Crystal record: K4Ag3AuZr2S8 (C2)

K4Ag3AuZr2S8 was derived from K2Ag2ZrS4 (C222; itself a constructed crystal) by replacing 25% of the Ag by Au in an ordered pattern.

Method
Structure relaxed by PBEsol in the program Quantum ESPRESSO. Also run on that structure: the hybrid HSE06 (VASP) and r2SCAN (VASP).

Computing times, on virtual CPUs of a shared Intel Xeon server
Method | k-points | One run
PBEsol (Quantum ESPRESSO) | 4×3×3 | 6.7 min on 8 CPUs
r2SCAN (VASP) | 4×3×3 | not given
HSE06 (VASP) | 2×2×2 | not given
One run is the wall time to compute the 18-atom cell from scratch, at fixed geometry with those k-points, plus any analysis of its bands, orbitals and charges, which differs between methods.

The formation energy's elemental references include the S8 molecule.

Structure
data_K4Ag3AuZr2S8
_symmetry_space_group_name_H-M 'C2'
_symmetry_Int_Tables_number 5
_cell_length_a 11.818
_cell_length_b 11.882
_cell_length_c 7.117
_cell_angle_alpha 90
_cell_angle_beta 114.42
_cell_angle_gamma 90
loop_
_atom_site_label
_atom_site_fract_x
_atom_site_fract_y
_atom_site_fract_z
S1 0.4244 0.3834 0.2209
S2 0.0812 0.3845 0.779
S3 0.1898 0.6145 0.2229
S4 0.1871 0.1176 0.2192
K1 0 0.1331 0.5
K2 0 0.627 0.5
K3 0.2551 0.37 0.5065
Zr1 0.2524 0.5 0.0015
Au1 0 0.0018 0
Ag1 0 0.4984 0
Ag2 0.2525 0.2499 0.001

Properties
Property | Method and value
Band gap (eV) | PBEsol gives 1.56, HSE06 gives 2.63, r2SCAN gives 2.04
Formation energy (eV/atom) | PBEsol gives −1.017
Volume per atom (Å³) | PBEsol gives 25.28
Harmonic-mean electron mass (m_e) | PBEsol gives 0.362, r2SCAN gives 0.401

In PBEsol the gap is direct in this ordered cell. The machine-learned potential PET-OMat-S has no result, as it relaxes the crystal to another structure.